Relaxed surfaces of Pt5O4Al2 (P3m1)

Miller indices refer to the conventional cell with roughly a = 2.8 Å, c = 19.4 Å. A slab's termination, or an adsorbate's site, needn't be the most stable one. Unless it was free, the lattice is the bulk crystal's, which may come from another functional.

A (0001) slab (2 Al, 4 O and 5 Pt atoms), relaxed in r2SCAN with the first 5 atoms held:
11
Lattice="2.7761 0 0 -1.388 2.4042 0 0 0 31.5413" pbc="T T F"
O 0 1.603 13.116
Al 1.388 0.801 14.128
O 0 0 15.063
Pt 0 0 17.246
Pt 0 0 19.782
O 1.388 0.801 7.148
Al 0 0 7.905
O 0 1.603 9.109
Pt 0 1.603 11.053
Pt 0 1.603 22.096
Pt 1.388 0.801 24.407

A (01-12) slab (10 Al, 20 O and 25 Pt atoms), relaxed in r2SCAN with the first 16 atoms held:
55
Lattice="2.7761 0 0 0 20.0446 0 0 0 24.7602" pbc="T T F"
O 1.388 12.282 10.534
O 1.388 18.5 10.648
O 0 10.587 11.778
Pt 0 3.613 11.85
O 0 16.802 11.893
Pt 1.388 6.079 12.066
Pt 0 8.512 12.291
Al 1.388 11.705 12.327
Pt 0 14.839 12.378
Al 1.388 17.977 12.428
Pt 0 1.152 12.458
O 0 12.859 12.868
O 0 19.076 12.982
O 1.388 11.164 14.112
Pt 1.388 4.19 14.184
O 1.388 17.379 14.227
O 0 9.335 7.045
O 0 15.615 7.175
Pt 0 2.616 7.457
Pt 1.388 4.943 7.45
Al 1.388 10.298 7.645
Pt 0 7.31 7.704
Pt 0 13.654 7.692
Al 1.388 16.609 7.773
Pt 0 0.115 7.914
O 0 11.596 8.046
O 0 17.851 8.172
O 1.388 10.001 9.463
O 1.388 16.22 9.582
Pt 1.388 3.046 9.681
Pt 0 5.543 9.776
Al 0 11.141 9.948
Pt 1.388 7.957 10.032
Pt 1.388 14.254 10.065
Al 0 17.415 10.051
Pt 1.388 0.58 10.212
Pt 0 6.651 14.355
Pt 1.388 9.04 14.496
Pt 1.388 1.732 14.711
Al 0 12.252 14.717
Pt 1.388 15.415 14.695
Al 0 18.542 14.8
O 1.388 13.432 15.189
O 1.388 19.664 15.281
Pt 0 4.829 16.441
O 0 11.78 16.605
Pt 1.388 7.156 16.749
O 0 18.053 16.705
Pt 0 9.476 16.797
Pt 0 2.332 16.979
Al 1.388 13.046 17.002
Pt 0 16.008 17.057
Al 1.388 19.374 17.088
O 0 14.034 17.586
O 0 0.286 17.674

A (01-13) slab (10 Al, 20 O and 25 Pt atoms), relaxed in r2SCAN with the first 22 atoms held:
55
Lattice="2.7761 0 0 -1.388 20.7529 0 0 0 25.5757" pbc="T T F"
Al 1.388 18.385 10.691
O 0 10.969 10.876
Pt 0 15.261 10.994
O 0 19.539 11.117
Al 1.388 12.141 11.296
Pt 0 8.964 11.619
Pt 0 4.047 11.732
Pt 1.388 6.521 11.669
O 0 13.348 11.703
O 1.388 17.993 12.545
Pt 0 1.669 12.613
Al 0 19.22 12.945
O 1.388 11.804 13.13
Pt 1.388 16.097 13.248
O 1.388 20.375 13.372
Al 0 12.977 13.55
Pt 0 7.357 13.924
Pt 1.388 9.799 13.873
Pt 1.388 4.883 13.986
O 1.388 14.184 13.957
O 0 18.828 14.8
Pt 1.388 2.505 14.867
Pt 1.388 4.735 7.213
Pt 0 7.05 7.256
Pt 0 2.467 7.479
O 1.388 16.318 7.973
Pt 0 0.064 8.243
O 1.388 10.153 8.518
Al 0 17.358 8.477
Pt 1.388 14.433 8.714
O 1.388 18.628 8.753
Al 0 11.155 9.05
Pt 1.388 8.209 9.321
O 1.388 12.454 9.331
Pt 0 5.714 9.52
Pt 1.388 3.212 9.637
O 0 17.16 10.316
Pt 1.388 0.836 10.457
Al 1.388 20.05 15.24
O 0 12.593 15.44
Pt 0 16.922 15.474
O 1.388 0.477 15.591
Al 1.388 13.755 15.941
Pt 0 10.47 16.067
Pt 0 5.773 16.167
Pt 1.388 8.141 16.231
O 0 15.035 16.155
Pt 0 3.374 17.03
O 1.388 19.808 17.174
Al 1.388 0.39 17.422
Pt 1.388 17.803 17.741
O 1.388 13.656 17.778
O 0 1.41 17.907
Al 0 14.849 18.03
O 1.388 15.964 18.503

A (01-11) slab (10 Al, 20 O and 25 Pt atoms), relaxed in r2SCAN with the first 21 atoms held:
55
Lattice="2.7761 0 0 -1.388 19.6073 0 0 0 25.9704" pbc="T T F"
O 1.388 11.868 10.848
Al 0 17.002 11.022
Pt 0 3.104 11.124
Pt 0 0.588 11.435
Pt 1.388 5.527 11.632
O 1.388 18.028 11.702
O 0 10.037 11.882
Pt 0 7.915 12.144
Al 1.388 11.082 12.56
O 0 16.195 12.736
Pt 0 14.188 12.984
O 0 12.163 13.234
Al 1.388 17.297 13.408
Pt 1.388 3.399 13.51
Pt 1.388 0.883 13.821
Pt 0 5.822 14.018
O 0 18.323 14.088
O 1.388 10.332 14.268
Pt 1.388 8.21 14.53
Al 0 11.376 14.947
O 1.388 16.489 15.122
O 0 9.378 7.006
Pt 0 7.345 7.642
Al 1.388 10.246 7.74
O 0 15.581 7.928
Pt 0 13.571 8.198
O 0 11.492 8.292
Al 1.388 16.495 8.641
Pt 1.388 2.879 8.84
Pt 1.388 0.358 9.113
Pt 0 5.182 9.1
O 0 17.678 9.185
O 1.388 9.733 9.508
Pt 1.388 7.561 9.89
Al 0 10.794 10.122
O 1.388 15.887 10.389
Pt 1.388 13.877 10.621
Pt 1.388 14.488 15.352
O 1.388 12.461 15.597
Pt 0 3.664 15.805
Al 0 17.572 15.827
Pt 0 1.164 16.114
Pt 1.388 6.141 16.278
O 1.388 18.621 16.451
O 0 10.66 16.807
Pt 0 8.471 16.946
Al 1.388 11.864 17.353
O 0 16.845 17.655
Pt 0 14.782 17.769
Pt 1.388 3.953 18.145
O 0 12.763 18.056
Al 1.388 18.093 18.208
Pt 1.388 1.444 18.435
Pt 0 6.25 18.554
O 0 18.96 18.919
